Relaxed structures: RhBO3

In RhBO3, every Rh atom was replaced by Mn or Ir. Each began in the structure of RhBO3, and the atoms and the lattice relaxed within its symmetry.

RhBO3 (R-3c), relaxed in PBEsol (VASP):
{"group": "R-3c", "cell": {"a": 4.64, "c": 14.281}, "sites": [["B", "6a", 0, 0, 0.25], ["O", "18e", 0, 0.2971, 0.75], ["Rh", "6b", 0, 0, 0]]}

RhBO3 (R-3c), relaxed in TM (VASP):
{"group": "R-3c", "cell": {"a": 4.682, "c": 14.416}, "sites": [["B", "6a", 0, 0, 0.25], ["O", "18e", 0, 0.2947, 0.25], ["Rh", "6b", 0, 0, 0]]}

RhBO3 (R-3c), relaxed in LDA (SIESTA):
{"group": "R-3c", "cell": {"a": 4.619, "c": 13.998}, "sites": [["B", "6a", 0, 0, 0.25], ["O", "18e", 0, 0.2975, 0.75], ["Rh", "6b", 0, 0, 0]]}

MnBO3 (R-3c), spin-polarized, unstable to distortion according to a learned potential, relaxed in PBEsol (VASP):
{"group": "R-3c", "cell": {"a": 4.608, "c": 14.445}, "sites": [["B", "6a", 0, 0, 0.25], ["Mn", "6b", 0, 0, 0], ["O", "18e", 0, 0.3007, 0.75]]}

MnBO3 (R-3c), spin-polarized, unstable to distortion according to a learned potential, relaxed in TM (VASP):
{"group": "R-3c", "cell": {"a": 4.63, "c": 14.494}, "sites": [["B", "6a", 0, 0, 0.25], ["Mn", "6b", 0, 0, 0], ["O", "18e", 0, 0.2996, 0.25]]}

MnBO3 (R-3c), spin-polarized, unstable to distortion according to a learned potential, relaxed in LDA (SIESTA):
{"group": "R-3c", "cell": {"a": 4.568, "c": 14.091}, "sites": [["B", "6a", 0, 0, 0.25], ["Mn", "6b", 0, 0, 0], ["O", "18e", 0, 0.3024, 0.75]]}

IrBO3 (R-3c), relaxed in r2SCAN (VASP):
{"group": "R-3c", "cell": {"a": 4.7, "c": 14.565}, "sites": [["B", "6a", 0, 0, 0.25], ["Ir", "6b", 0, 0, 0], ["O", "18e", 0, 0.2925, 0.75]]}

IrBO3 (R-3c), relaxed in TM (VASP):
{"group": "R-3c", "cell": {"a": 4.722, "c": 14.41}, "sites": [["B", "6a", 0, 0, 0.25], ["Ir", "6b", 0, 0, 0], ["O", "18e", 0, 0.2923, 0.25]]}

IrBO3 (R-3c), relaxed in LDA (SIESTA):
{"group": "R-3c", "cell": {"a": 4.661, "c": 14.019}, "sites": [["B", "6a", 0, 0, 0.25], ["Ir", "6b", 0, 0, 0], ["O", "18e", 0, 0.2951, 0.25]]}
